Relaxed point defects in NbSbF10 (P-1)

Each is one defect in a periodic cell, named by the atoms that it adds and removes. Nearby atoms may have rearranged, and its site needn't be the most stable one. Unless it was free, the lattice is the bulk crystal's, which may come from another functional.

One interstitial H atom (F60HNb6Sb6, charge -2, atomic moments summing to 0.9 μB), loosely relaxed in r2SCAN+rVV10:
73
Lattice="-6.7832 -6.9808 0.1067 1.2867 -6.9783 8.8359 -1.723 6.9487 8.8531" pbc="T T T"
F -6.107 -5.782 1.289
Nb -4.974 -4.479 1.95
F -0.459 -0.754 2.418
Sb -2.021 -1.816 2.581
F -3.911 -2.829 2.72
F -4.635 -7.275 3.316
F -5.146 -4.786 3.793
F -2.37 -4.754 4.283
F -1.184 2.43 4.354
F -1.905 -1.933 4.479
F -4.688 -2.321 5.254
F -6.658 -6.682 5.387
F -5.994 -9.219 5.472
F -3.749 -6.315 5.976
Sb -2.15 -5.362 6.039
F -5.275 0.149 5.959
F -2.541 0.756 5.997
Sb -0.905 1.654 6.033
F -0.661 -4.152 6.198
F -6.09 -4.175 6.271
F -3.21 -3.799 6.63
F -1.785 3.183 6.841
F -1.193 -1.723 6.952
Nb -4.915 -2.52 7.091
F -2.297 -8.657 7.168
Nb -6.27 -9.428 7.327
F -6.56 -1.748 7.376
F -4.854 -8.242 7.581
F -3.756 -1.266 7.778
F -0.461 1.053 7.754
F -1.893 -5.759 7.858
F -6.145 1.319 8.119
F 0.616 -4.001 8.297
F -4.925 -3.778 8.481
F -3.659 2.965 8.489
F 0.065 -1.66 9.017
F -2.289 -3.22 9.185
F -3.607 -10.262 9.304
F -1.076 -8.631 9.323
F -7.593 -3.754 9.527
F -5.53 -1.432 9.872
F -2.292 1.099 9.924
F -3.374 -5.568 10.101
F -0.597 -5.173 10.425
F -6.049 -5.49 10.646
F -5.038 1.654 10.574
Nb -2.182 -4.287 10.742
Nb -1.034 2.056 10.905
F -4.004 -3.167 11.121
F -2.644 3.41 11.097
F -5.321 -10.266 11.215
F -1.15 -2.632 11.403
Sb -6.198 -8.304 11.498
F -3.666 -0.61 11.637
F -1.894 -7.151 11.651
F -6.582 -3.017 11.704
Sb -5.184 -1.696 11.704
F -0.972 0.111 11.733
H -3.179 -7.308 11.942
F -4.163 -7.408 12.187
F -2.5 -4.612 12.56
F -1.217 2.305 12.758
F -5.25 -5.007 13.28
F -6.242 -8.682 13.372
F -4.819 -2.176 13.468
F -2.065 -2.369 14.343
F -2.749 0.192 14.372
F -6.712 -6.332 15.101
Sb -5.12 -5.361 15.115
F -3.564 -4.198 15.158
F -6.108 -3.759 15.515
Nb -2.363 -2.521 16.184
F -1.001 -1.315 16.539

One interstitial H atom (F60HNb6Sb6, atomic moments summing to 0.9 μB), loosely relaxed in r2SCAN+rVV10:
73
Lattice="-6.7832 -6.9808 0.1067 1.2867 -6.9783 8.8359 -1.723 6.9487 8.8531" pbc="T T T"
F -5.976 -5.743 1.283
Nb -4.846 -4.427 1.891
F -3.639 -2.815 2.73
Sb -2.058 -1.65 2.847
F -0.412 -0.773 2.847
F -3.112 -0.224 3.42
F -4.349 -7.216 3.513
F -5.047 -4.69 3.735
F -1.194 2.16 4.325
F -2.155 -5.197 4.378
F -1.845 -2.299 4.586
H -4.172 -6.825 4.804
F -4.706 -2.285 5.124
F -5.931 -9.286 5.274
F -6.706 -6.77 5.745
F -3.983 -6.59 5.763
Sb -0.955 1.703 6.115
F -6.128 -4.15 6.186
F -2.578 0.801 6.244
Sb -2.078 -5.466 6.27
F -0.519 -4.221 6.258
F -3.274 -3.792 6.558
F -1.852 3.351 6.649
F -4.389 -10.688 6.672
Nb -4.913 -2.482 6.966
Nb -6.162 -9.487 7.113
F -2.357 -8.646 7.326
F -6.534 -1.655 7.283
F -1.024 -1.714 7.252
F -5.012 -8.177 7.701
F -3.748 -1.252 7.681
F -0.547 1.423 7.93
F -6.013 1.421 8.002
F -1.826 -5.48 8.309
F -3.707 3.407 8.346
F -4.997 -3.682 8.421
F -6.137 -10.704 8.551
F -2.272 -3.142 9.229
F -3.54 -10.144 9.341
F -7.781 -3.225 9.457
F -6.595 -8.308 9.815
F -1.121 -8.217 9.886
F -5.533 -1.189 9.921
F -2.252 1.218 10.021
F -3.582 -5.789 10.064
Nb -2.249 -4.573 10.443
F -0.578 -5.364 10.497
F -6.212 -5.324 10.523
F -4.951 1.663 10.519
Nb -1.067 2.451 10.688
F -4.101 -3.263 10.948
F -2.858 3.681 11.068
F -5.293 -10.194 11.196
F -1.071 -2.848 11.409
Sb -5.02 -1.722 11.634
F -3.452 -0.723 11.599
Sb -6.366 -8.593 11.659
F -4.77 -7.634 11.684
F -6.6 -2.842 11.655
F -0.723 -0.176 11.95
F -2.541 -4.675 12.275
F -1.28 2.342 12.53
F -5.329 -4.883 13.207
F -4.735 -2.212 13.416
F -6.19 -9.058 13.457
F -2.067 -2.346 13.955
F -3.945 -6.77 14.571
F -2.603 -0.089 14.929
Sb -5.05 -5.325 15
F -3.546 -4.09 14.99
F -6.642 -6.297 15.069
Nb -2.367 -2.306 15.792
F -1.104 -1.257 16.622
